Relaxed structures from a DFT study of these cases:
- an O vacancy with 2 La in place of 2 Hf beside it near the interface of monoclinic HfO2(001) on amorphous SiO2
- an O vacancy near the interface of monoclinic HfO2(001) on amorphous SiO2

They can include metastable forms and reference structures, such as a clean host or a free molecule. Learned potentials proposed many of the starting structures, and made any amorphous part.

A periodic cell (Hf48La2O177Si39, charge +1, net moment 1 μB), relaxed in r2SCAN:
266
Lattice="11.4649 0 0 0.1224 11.5557 0 0 0 26.6217" pbc="T T T"
O 0.542 4.043 0.042
O 10.508 1.795 0.095
O 2.9 8.608 0.096
O 7.953 8.797 0.096
O 3.461 11.288 0.077
O 1.188 6.699 0.216
O 6.17 4.129 0.283
O 2.797 2.262 0.494
O 9.66 5.271 0.509
O 0.605 9.279 0.513
O 7.467 0.217 0.605
O 5.474 6.978 0.74
Hf 5.695 11.365 0.659
Hf 3.566 6.746 0.952
Hf 10.011 8.982 0.968
Hf 0.798 2.198 1.205
Hf 7.777 4.458 1.22
Hf 9.137 0.749 1.385
Hf 4.739 3.158 1.36
Hf 2.42 10.065 1.542
Hf 0.142 5.546 1.571
O 3.626 4.864 1.749
Hf 6.837 7.959 1.66
O 1.208 0.28 1.772
O 8.321 2.652 1.796
O 5.868 9.698 1.882
O 10.65 7.324 2.005
O 5.485 1.417 2.349
O 7.76 6.134 2.442
O 10.144 10.656 2.396
O 0.922 3.739 2.53
O 3.299 8.318 2.57
O 10.829 1.711 2.731
O 8.626 8.636 2.72
O 6.307 3.99 2.802
O 1.683 6.235 2.828
O 3.868 10.928 2.773
O 3.54 2.809 3.204
O 10.33 5.078 3.216
O 8.146 0.519 3.269
O 1.253 9.696 3.267
O 5.896 7.546 3.48
Hf 0.344 11.518 3.643
Hf 7.152 2.258 3.658
Hf 2.633 4.58 3.682
Hf 9.511 6.937 3.701
Hf 4.848 9.313 3.736
Hf 3.982 1.02 4.003
Hf 10.874 3.318 4.131
Hf 6.332 5.655 4.141
Hf 1.782 7.898 4.124
Hf 8.681 10.271 4.086
O 1.95 0.724 4.417
O 8.868 2.994 4.492
O 4.332 5.361 4.462
O 6.667 9.987 4.46
O 11.24 7.511 4.585
O 5.873 1.274 5.021
O 10.559 10.515 5.046
O 1.316 3.596 5.085
O 8.223 5.899 5.088
O 3.656 8.212 5.157
O 11.165 1.435 5.335
O 6.606 3.743 5.358
O 2.076 6.041 5.423
O 8.966 8.359 5.379
O 4.378 10.68 5.351
O 3.601 2.019 5.864
O 10.504 4.373 5.934
O 1.377 8.958 5.927
O 8.29 11.284 5.915
O 5.966 6.571 6.035
Hf 1.61 1.69 6.272
Hf 8.488 4.022 6.307
Hf 10.868 8.591 6.349
Hf 6.293 10.932 6.282
Hf 3.947 6.322 6.354
Hf 9.915 0.388 6.697
Hf 5.325 2.698 6.678
Hf 3.127 9.617 6.742
Hf 0.779 5.013 6.762
Hf 7.701 7.334 6.764
O 9.005 2.221 7.134
O 4.368 4.484 7.107
O 6.744 9.119 7.123
O 2.181 11.418 7.104
O 11.376 6.838 7.276
O 10.889 10.257 7.648
O 6.218 1.014 7.66
O 1.656 3.314 7.684
O 8.573 5.639 7.717
O 3.989 7.92 7.765
O 0.12 1.245 7.947
O 4.791 10.478 7.927
O 7.022 3.593 7.957
O 9.376 8.159 8.046
O 2.453 5.858 8.05
O 8.818 0.06 8.509
O 4.22 2.349 8.469
O 1.943 9.204 8.531
O 11.151 4.65 8.603
O 6.662 7.035 8.66
Hf 7.918 1.861 8.891
Hf 3.355 4.138 8.935
Hf 1.099 11.076 8.908
Hf 5.674 8.814 8.956
Hf 10.26 6.468 9.06
Hf 4.727 0.554 9.291
Hf 0.148 2.829 9.347
Hf 7.142 5.195 9.34
Hf 9.361 9.816 9.333
Hf 2.469 7.451 9.401
O 5.117 4.894 9.777
O 7.405 9.508 9.766
O 2.895 11.543 9.786
O 9.621 2.399 9.895
O 0.514 6.94 10.069
O 11.222 10.052 10.216
O 6.629 0.864 10.275
O 2.004 3.176 10.264
O 9.004 5.306 10.275
O 4.354 7.733 10.373
O 0.399 0.927 10.514
O 7.327 3.34 10.515
O 5.204 10.265 10.519
O 2.858 5.595 10.66
O 9.619 7.911 10.782
O 4.417 1.738 10.971
O 1.916 8.914 10.985
O 8.95 10.976 11.132
O 11.253 3.764 11.285
O 6.788 6.205 11.414
Hf 4.808 5.961 11.532
Hf 9.203 3.678 11.558
Hf 7.031 10.583 11.584
Hf 11.454 8.32 11.728
Hf 10.562 0.062 11.83
La 2.39 1.163 11.787
Hf 6.128 2.307 11.805
Hf 1.531 4.583 11.878
La 3.836 9.405 12.176
Hf 8.313 7.173 12.431
O 5.056 4.082 12.453
O 7.342 8.876 12.484
O 1.761 7.404 12.65
O 10.977 9.918 12.73
O 7.212 0.792 12.912
O 9.651 1.7 12.865
O 2.493 3.121 12.935
O 9.415 5.101 12.957
O 5.308 11.003 13.017
O 7.663 3.197 13.053
O 4.344 7.414 13.136
O 0.595 0.55 13.29
O 3.201 5.311 13.342
O 10.432 7.287 13.285
O 4.77 1.987 13.549
O 0.564 5.226 13.461
Si 3.925 3.612 13.574
Si 8.247 1.816 13.684
Si 2.892 6.858 13.694
Si 10.582 5.747 13.884
Si 4.947 0.495 14.224
O 1.636 9.803 14.25
O 7.924 6.837 14.36
Si 0.637 11.135 14.561
O 3.489 0.073 14.775
O 10.636 10.765 15.144
O 3.929 3.689 15.155
O 2.54 7.434 15.163
O 8.132 1.773 15.306
O 10.448 5.335 15.449
O 5.925 0.498 15.484
Si 1.851 8.848 15.586
O 9.194 8.644 15.719
Si 8.148 7.405 15.842
O 1.234 0.271 15.872
O 0.381 8.7 16.205
Si 10.431 9.533 16.187
Si 2.863 11.35 16.207
Si 6.84 1.555 16.311
O 6.742 7.858 16.459
O 2.849 9.744 16.505
O 6.032 2.949 16.559
Si 4.63 3.785 16.59
O 4.785 5.369 16.842
Si 10.161 5.616 17.03
O 8.745 6.387 16.975
O 3.437 0.589 17.402
O 3.553 3.199 17.637
O 11.382 6.528 17.575
O 10.157 10.105 17.644
O 7.179 0.879 17.732
O 4.53 7.881 17.711
Si 6.078 8.39 17.82
O 6.425 9.96 17.831
O 2.503 6.178 18.003
Si 4.103 6.332 17.964
O 10.083 4.392 18.121
Si 3.09 1.849 18.38
O 1.517 1.809 18.703
Si 1.064 6.393 18.707
Si 7.038 11.158 18.73
O 6.613 7.756 19.226
Si 10.044 10.608 19.161
O 10.807 0.385 19.327
O 4.789 5.836 19.341
O 8.461 10.836 19.445
Si 10.716 4.297 19.649
O 0.643 5.138 19.637
O 1.133 7.74 19.567
O 3.969 1.743 19.705
O 5.894 11.374 19.841
Si 0.416 1.463 19.852
O 11.034 2.799 20.118
Si 6.067 6.494 20.086
O 10.677 9.486 20.14
O 7.277 5.45 20.269
Si 0.675 8.913 20.55
O 1.826 10.067 20.467
Si 4.802 0.782 20.691
O 9.73 4.892 20.786
O 1.199 0.948 21.188
O 5.836 1.699 21.506
Si 8.28 5.014 21.467
O 5.483 6.856 21.56
Si 2.206 11.189 21.592
O 3.803 11.523 21.557
O 5.218 4.191 21.974
O 7.746 3.582 22.074
O 0.593 8.403 22.084
Si 6.251 2.996 22.35
Si 5.04 5.686 22.592
O 8.275 6.17 22.629
O 1.723 10.57 23.032
O 3.547 5.807 23.126
Si 0.769 9.282 23.429
O 6.085 2.471 23.885
O 6.02 5.773 23.877
Si 7.408 6.565 23.962
O 10.794 9.754 23.965
O 7.124 8.127 24.235
O 10.145 0.65 24.317
O 11.225 2.948 24.405
O 1.728 4.602 24.352
O 8.293 10.37 24.49
O 3.557 1.395 24.569
Si 3.225 5.129 24.569
O 1.368 8.357 24.606
O 10.749 5.48 24.742
Si 9.821 10.719 24.798
Si 4.835 2.398 24.886
O 4.159 3.853 24.947
Si 0.343 4.313 25.052
Si 11.101 1.57 25.191
O 8.182 5.989 25.268
Si 7.285 9.367 25.278
O 1.142 1.037 25.652
O 3.443 6.176 25.721
O 5.952 10.151 25.705
Si 9.713 6.185 25.756
Si 2.778 1.058 25.955
O 10.166 7.694 26
Si 1.399 8.178 26.202
O 5.243 1.789 26.354
O 9.985 10.729 26.419

A periodic cell (Hf48La2O177Si39, charge +2), relaxed in r2SCAN:
266
Lattice="11.4649 0 0 0.1224 11.5557 0 0 0 26.6217" pbc="T T T"
O 0.535 4.053 0.041
O 10.523 1.787 0.088
O 2.894 8.62 0.096
O 7.953 8.793 0.093
O 3.483 11.302 0.069
O 1.185 6.714 0.194
O 6.184 4.125 0.26
O 2.805 2.267 0.496
O 9.651 5.269 0.498
O 0.592 9.29 0.484
O 7.462 0.236 0.608
Hf 5.668 11.368 0.699
O 5.433 6.961 0.767
Hf 3.516 6.757 1.018
Hf 10.005 8.973 0.974
Hf 0.806 2.2 1.203
Hf 7.791 4.456 1.219
Hf 9.164 0.743 1.389
Hf 4.738 3.161 1.374
Hf 2.422 10.077 1.542
Hf 0.136 5.539 1.572
O 3.632 4.857 1.743
Hf 6.837 7.941 1.655
O 1.215 0.283 1.763
O 8.321 2.64 1.771
O 5.889 9.69 1.88
O 10.663 7.323 1.998
O 5.496 1.409 2.344
O 7.763 6.127 2.431
O 10.152 10.646 2.392
O 0.93 3.74 2.529
O 3.309 8.326 2.568
O 10.831 1.707 2.721
O 8.626 8.626 2.713
O 3.896 10.931 2.741
O 6.313 3.982 2.787
O 1.72 6.242 2.791
O 3.558 2.811 3.199
O 10.336 5.075 3.199
O 8.158 0.518 3.261
O 1.262 9.696 3.253
O 5.905 7.546 3.473
Hf 0.355 11.522 3.65
Hf 7.162 2.255 3.665
Hf 2.645 4.579 3.692
Hf 9.52 6.938 3.707
Hf 4.864 9.316 3.74
Hf 3.991 1.017 4.009
Hf 10.892 3.316 4.136
Hf 6.339 5.65 4.146
Hf 1.793 7.9 4.132
Hf 8.693 10.27 4.093
O 1.962 0.721 4.406
O 8.882 2.992 4.476
O 4.342 5.363 4.457
O 6.681 9.984 4.458
O 11.254 7.506 4.577
O 5.886 1.279 5.014
O 10.574 10.521 5.044
O 1.334 3.601 5.08
O 8.235 5.904 5.074
O 3.669 8.221 5.152
O 11.182 1.44 5.329
O 6.624 3.75 5.344
O 4.393 10.693 5.333
O 2.092 6.051 5.417
O 8.986 8.365 5.372
O 3.611 2.029 5.842
O 10.521 4.38 5.916
O 1.386 8.97 5.908
O 8.305 11.291 5.908
O 5.978 6.578 6.024
Hf 1.625 1.695 6.281
Hf 8.507 4.02 6.303
Hf 6.306 10.942 6.284
Hf 3.958 6.329 6.373
Hf 10.882 8.595 6.356
Hf 9.933 0.391 6.708
Hf 5.328 2.712 6.676
Hf 3.139 9.62 6.745
Hf 0.797 5.018 6.771
Hf 7.711 7.342 6.763
O 9.028 2.223 7.133
O 4.383 4.498 7.105
O 6.769 9.132 7.117
O 2.197 11.423 7.089
O 11.396 6.846 7.269
O 6.233 1.025 7.653
O 1.67 3.317 7.679
O 8.592 5.644 7.692
O 10.904 10.255 7.651
O 4.011 7.93 7.763
O 0.139 1.246 7.945
O 7.048 3.589 7.939
O 4.809 10.488 7.91
O 9.39 8.161 8.05
O 2.47 5.864 8.08
O 4.207 2.352 8.421
O 8.829 0.056 8.511
O 1.962 9.21 8.503
O 11.155 4.651 8.573
O 6.68 7.039 8.643
Hf 7.931 1.86 8.899
Hf 1.127 11.082 8.914
Hf 3.359 4.141 8.962
Hf 5.689 8.829 8.954
Hf 10.281 6.468 9.055
Hf 4.739 0.576 9.275
Hf 7.185 5.195 9.311
Hf 0.164 2.845 9.355
Hf 9.378 9.814 9.354
Hf 2.487 7.494 9.451
O 2.791 0.026 9.755
O 5.162 4.856 9.757
O 7.419 9.506 9.772
O 9.635 2.386 9.903
O 0.539 6.916 10.066
O 9.039 5.288 10.236
O 11.248 10.065 10.213
O 6.627 0.882 10.281
O 1.988 3.227 10.27
O 4.419 7.737 10.36
O 0.416 0.942 10.517
O 7.344 3.353 10.505
O 5.199 10.282 10.518
O 2.922 5.592 10.723
O 9.668 7.896 10.794
O 4.416 1.843 10.887
O 1.972 8.829 11.067
O 8.954 10.974 11.142
O 11.243 3.831 11.256
O 6.865 6.207 11.374
Hf 9.202 3.677 11.549
Hf 4.893 5.957 11.467
Hf 7.018 10.604 11.588
Hf 11.539 8.234 11.749
Hf 10.575 0.073 11.817
La 2.439 1.172 11.785
Hf 6.097 2.357 11.805
Hf 1.5 4.646 11.941
La 3.855 9.331 12.204
Hf 8.344 7.197 12.428
O 4.994 4.159 12.549
O 7.312 8.872 12.463
O 1.627 6.965 12.719
O 10.985 9.873 12.668
O 7.185 0.815 12.899
O 9.638 1.706 12.851
O 2.484 3.126 12.887
O 9.323 5.135 12.95
O 7.653 3.211 13.047
O 5.316 10.96 13.038
O 4.237 7.229 13.073
O 0.603 0.535 13.253
O 10.47 7.23 13.305
O 4.732 1.94 13.438
O 0.406 4.959 13.559
Si 8.232 1.825 13.677
Si 3.857 3.62 13.66
O 3.072 5.152 13.8
Si 2.843 6.716 13.785
Si 10.505 5.688 13.932
Si 4.94 0.502 14.203
O 1.64 9.795 14.226
O 7.953 6.884 14.368
Si 0.66 11.142 14.536
O 3.476 0.092 14.757
O 10.643 10.745 15.061
O 3.941 3.33 15.231
O 2.569 7.498 15.168
O 8.127 1.781 15.298
O 5.895 0.564 15.476
O 10.326 5.327 15.496
Si 1.867 8.887 15.598
O 9.204 8.671 15.759
O 1.222 0.284 15.852
Si 8.142 7.443 15.862
O 0.397 8.737 16.219
Si 10.448 9.568 16.179
Si 2.865 11.4 16.199
Si 6.843 1.575 16.324
O 6.718 7.907 16.421
O 2.855 9.797 16.507
O 6.079 2.978 16.648
Si 4.624 3.728 16.621
O 4.689 5.342 16.699
O 8.699 6.44 17.03
Si 10.1 5.638 17.081
O 3.426 0.653 17.387
O 11.351 6.54 17.578
O 4.497 7.853 17.649
O 10.203 10.241 17.595
O 7.189 0.853 17.72
O 3.586 3.241 17.756
Si 6.03 8.398 17.788
O 6.349 9.972 17.83
Si 4.078 6.296 17.876
O 2.479 6.16 17.968
O 10.035 4.417 18.17
Si 3.078 1.868 18.422
O 1.499 1.814 18.724
Si 1.055 6.397 18.691
Si 7.023 11.144 18.723
Si 10.042 10.629 19.144
O 4.821 5.774 19.219
O 6.573 7.754 19.187
O 10.774 0.41 19.405
O 8.449 10.787 19.414
O 0.632 5.157 19.639
O 1.164 7.745 19.551
Si 10.707 4.317 19.68
O 3.936 1.703 19.753
Si 0.409 1.482 19.889
O 5.912 11.381 19.864
Si 6.042 6.471 20.021
O 10.681 9.464 20.069
O 11.038 2.824 20.157
O 7.274 5.464 20.255
Si 0.676 8.917 20.517
O 1.816 10.083 20.463
Si 4.802 0.76 20.721
O 9.731 4.918 20.822
O 1.214 0.964 21.212
O 5.821 1.689 21.547
Si 8.267 5.038 21.462
O 5.41 6.829 21.481
Si 2.207 11.191 21.596
O 3.811 11.489 21.592
O 5.182 4.184 21.975
O 7.725 3.61 22.071
O 0.567 8.416 22.058
Si 6.239 3.009 22.35
Si 5.01 5.692 22.558
O 8.255 6.202 22.619
O 1.709 10.57 23.034
O 3.531 5.827 23.139
Si 0.761 9.279 23.407
O 5.993 5.807 23.843
O 6.1 2.522 23.904
Si 7.387 6.584 23.946
O 10.79 9.735 23.98
O 7.099 8.143 24.239
O 10.16 0.642 24.313
O 11.231 2.946 24.402
O 1.719 4.619 24.362
O 8.29 10.377 24.487
O 3.583 1.425 24.579
Si 3.213 5.144 24.573
O 1.373 8.35 24.58
O 10.731 5.476 24.733
Si 9.82 10.717 24.788
Si 4.853 2.435 24.898
O 4.155 3.885 24.981
Si 0.33 4.316 25.048
Si 11.115 1.566 25.182
O 8.16 6.003 25.257
Si 7.284 9.377 25.279
O 1.159 1.04 25.642
Si 9.693 6.182 25.742
O 5.966 10.179 25.727
O 3.396 6.191 25.751
Si 2.789 1.071 25.951
O 10.156 7.688 25.998
Si 1.403 8.197 26.174
O 5.262 1.817 26.367
O 9.957 10.732 26.421

A periodic cell (Hf48La2O177Si39, charge +2), relaxed in r2SCAN:
266
Lattice="11.4649 0 0 0.1224 11.5557 0 0 0 26.6217" pbc="T T T"
O 0.54 4.056 0.043
O 10.52 1.793 0.094
O 2.893 8.619 0.102
O 7.953 8.795 0.097
O 3.479 11.303 0.072
O 1.179 6.717 0.195
O 6.182 4.124 0.266
O 2.804 2.268 0.5
O 9.656 5.271 0.505
O 0.592 9.294 0.488
O 7.461 0.239 0.607
Hf 5.67 11.369 0.696
O 5.43 6.962 0.771
Hf 3.513 6.757 1.025
Hf 10.004 8.977 0.978
Hf 0.804 2.203 1.207
Hf 7.79 4.458 1.223
Hf 9.16 0.747 1.392
Hf 4.736 3.16 1.377
Hf 2.421 10.079 1.545
Hf 0.135 5.542 1.575
O 3.632 4.856 1.749
Hf 6.834 7.943 1.657
O 1.215 0.288 1.769
O 8.32 2.643 1.776
O 5.886 9.693 1.882
O 10.662 7.327 2.003
O 5.493 1.41 2.347
O 7.762 6.13 2.436
O 10.149 10.649 2.395
O 0.927 3.744 2.532
O 3.307 8.33 2.571
O 10.828 1.709 2.726
O 8.623 8.629 2.716
O 3.892 10.934 2.748
O 6.313 3.984 2.793
O 1.723 6.246 2.788
O 3.553 2.81 3.205
O 10.334 5.079 3.204
O 8.154 0.52 3.263
O 1.256 9.698 3.254
O 5.902 7.547 3.475
Hf 7.158 2.257 3.67
Hf 2.64 4.579 3.693
Hf 9.517 6.94 3.71
Hf 4.862 9.318 3.741
Hf 0.352 11.524 3.653
Hf 3.988 1.018 4.015
Hf 10.884 3.319 4.141
Hf 6.337 5.652 4.15
Hf 1.788 7.902 4.131
Hf 8.689 10.271 4.094
O 1.959 0.718 4.417
O 8.876 2.996 4.482
O 4.339 5.362 4.458
O 6.678 9.985 4.46
O 11.252 7.506 4.58
O 5.882 1.281 5.019
O 10.569 10.523 5.044
O 1.328 3.602 5.084
O 8.232 5.905 5.082
O 3.665 8.222 5.152
O 11.178 1.442 5.332
O 4.39 10.693 5.337
O 6.618 3.75 5.353
O 2.084 6.05 5.41
O 8.982 8.365 5.374
O 3.608 2.03 5.855
O 10.512 4.383 5.919
O 1.382 8.978 5.905
O 8.3 11.293 5.908
O 5.973 6.58 6.027
Hf 1.62 1.698 6.285
Hf 8.499 4.025 6.313
Hf 6.303 10.94 6.289
Hf 3.952 6.33 6.366
Hf 10.878 8.595 6.357
Hf 9.927 0.393 6.707
Hf 5.328 2.71 6.686
Hf 3.138 9.624 6.743
Hf 0.788 5.02 6.771
Hf 7.708 7.34 6.769
O 9.02 2.227 7.134
O 4.385 4.5 7.11
O 6.765 9.13 7.121
O 2.206 11.431 7.107
O 11.391 6.848 7.275
O 10.899 10.259 7.648
O 6.226 1.023 7.657
O 1.662 3.319 7.683
O 8.582 5.642 7.711
O 4.001 7.93 7.757
O 0.135 1.246 7.947
O 4.803 10.483 7.914
O 7.035 3.595 7.954
O 9.385 8.162 8.043
O 2.461 5.863 8.056
O 8.822 0.058 8.506
O 4.215 2.358 8.453
O 1.938 9.204 8.485
O 11.137 4.646 8.576
O 6.672 7.037 8.647
Hf 7.928 1.864 8.899
Hf 1.123 11.079 8.916
Hf 3.367 4.157 8.955
Hf 5.683 8.819 8.957
Hf 10.26 6.465 9.059
Hf 4.738 0.565 9.288
Hf 7.15 5.199 9.342
Hf 9.367 9.816 9.344
Hf 0.161 2.847 9.352
Hf 2.475 7.481 9.428
O 5.137 4.898 9.784
O 7.421 9.484 9.78
O 2.913 11.537 9.798
O 9.635 2.396 9.901
O 0.526 6.883 10.07
O 11.233 10.07 10.207
O 6.639 0.867 10.272
O 1.997 3.233 10.27
O 9.01 5.307 10.276
O 4.383 7.751 10.356
O 0.409 0.946 10.512
O 7.339 3.344 10.511
O 5.224 10.28 10.505
O 2.904 5.613 10.679
O 9.657 7.893 10.777
O 4.426 1.777 10.932
O 1.916 8.844 11.002
O 8.955 10.98 11.129
O 11.254 3.825 11.271
O 6.806 6.222 11.41
Hf 4.827 5.972 11.541
Hf 9.209 3.675 11.556
Hf 7.034 10.581 11.597
Hf 11.507 8.243 11.729
Hf 10.575 0.057 11.814
La 2.401 1.22 11.781
Hf 6.13 2.314 11.805
Hf 1.512 4.673 11.909
La 3.777 9.444 12.117
Hf 8.337 7.168 12.436
O 5.074 4.093 12.47
O 7.391 8.88 12.492
O 1.642 7.059 12.681
O 10.979 9.87 12.68
O 7.215 0.788 12.907
O 9.665 1.685 12.865
O 2.497 3.167 12.9
O 7.678 3.186 13.047
O 9.383 5.09 12.979
O 5.321 10.978 13.017
O 4.247 7.436 13.083
O 0.622 0.493 13.253
O 10.465 7.225 13.294
O 4.752 1.962 13.492
O 3.256 5.272 13.468
Si 3.924 3.619 13.587
O 0.507 5.041 13.576
Si 8.257 1.803 13.684
Si 2.87 6.806 13.727
Si 10.556 5.691 13.936
Si 4.942 0.489 14.206
O 1.641 9.739 14.222
O 7.934 6.839 14.368
Si 0.656 11.085 14.526
O 3.474 0.075 14.747
O 10.639 10.706 15.067
O 3.925 3.545 15.174
O 2.538 7.42 15.178
O 8.133 1.762 15.303
O 5.903 0.524 15.476
O 10.378 5.323 15.499
Si 1.869 8.837 15.599
O 9.219 8.612 15.746
O 1.22 0.224 15.845
Si 8.139 7.401 15.859
O 0.404 8.714 16.236
Si 10.445 9.527 16.182
Si 2.865 11.354 16.187
Si 6.837 1.558 16.312
O 6.729 7.887 16.438
O 2.878 9.748 16.484
O 6.051 2.959 16.583
Si 4.626 3.759 16.596
O 4.742 5.357 16.781
O 8.697 6.388 17.018
Si 10.114 5.618 17.081
O 3.416 0.611 17.379
O 11.345 6.534 17.601
O 10.17 10.191 17.596
O 7.174 0.866 17.725
O 3.566 3.209 17.68
O 4.507 7.863 17.681
Si 6.047 8.395 17.802
O 6.373 9.968 17.831
Si 4.084 6.312 17.928
O 2.483 6.162 17.985
O 10.05 4.393 18.165
Si 3.076 1.85 18.387
O 1.501 1.812 18.706
Si 1.055 6.387 18.708
Si 7.026 11.149 18.725
Si 10.04 10.618 19.138
O 6.588 7.757 19.205
O 4.794 5.81 19.294
O 10.789 0.395 19.362
O 8.453 10.806 19.421
O 0.638 5.138 19.647
O 1.158 7.732 19.57
O 3.947 1.711 19.714
Si 10.71 4.301 19.679
Si 0.41 1.47 19.867
O 5.91 11.379 19.862
Si 6.049 6.489 20.057
O 10.679 9.465 20.077
O 11.033 2.805 20.151
O 7.273 5.466 20.268
Si 0.673 8.913 20.526
O 1.818 10.072 20.463
Si 4.797 0.771 20.702
O 9.73 4.904 20.818
O 1.207 0.955 21.195
O 5.809 1.706 21.529
Si 8.27 5.03 21.468
O 5.447 6.853 21.528
Si 2.205 11.19 21.588
O 3.805 11.505 21.573
O 5.188 4.2 21.985
O 7.726 3.602 22.073
O 0.562 8.419 22.068
Si 6.234 3.012 22.348
Si 5.022 5.702 22.581
O 8.262 6.187 22.633
O 1.713 10.575 23.03
O 3.539 5.84 23.152
Si 0.763 9.286 23.413
O 6.092 2.511 23.897
O 6.001 5.798 23.871
Si 7.394 6.578 23.958
O 10.794 9.745 23.988
O 7.107 8.139 24.243
O 10.154 0.649 24.319
O 11.228 2.951 24.405
O 1.721 4.617 24.358
O 8.29 10.377 24.49
O 3.577 1.425 24.581
Si 3.213 5.144 24.578
O 1.377 8.358 24.585
O 10.736 5.482 24.738
Si 9.819 10.723 24.794
Si 4.848 2.432 24.897
O 4.155 3.884 24.98
Si 0.333 4.319 25.05
Si 11.111 1.572 25.187
O 8.165 6.002 25.272
Si 7.286 9.376 25.281
O 1.154 1.044 25.648
O 5.966 10.175 25.727
O 3.389 6.184 25.762
Si 9.7 6.184 25.751
Si 2.785 1.072 25.954
O 10.158 7.692 26.003
Si 1.401 8.201 26.178
O 5.259 1.815 26.367
O 9.956 10.736 26.426
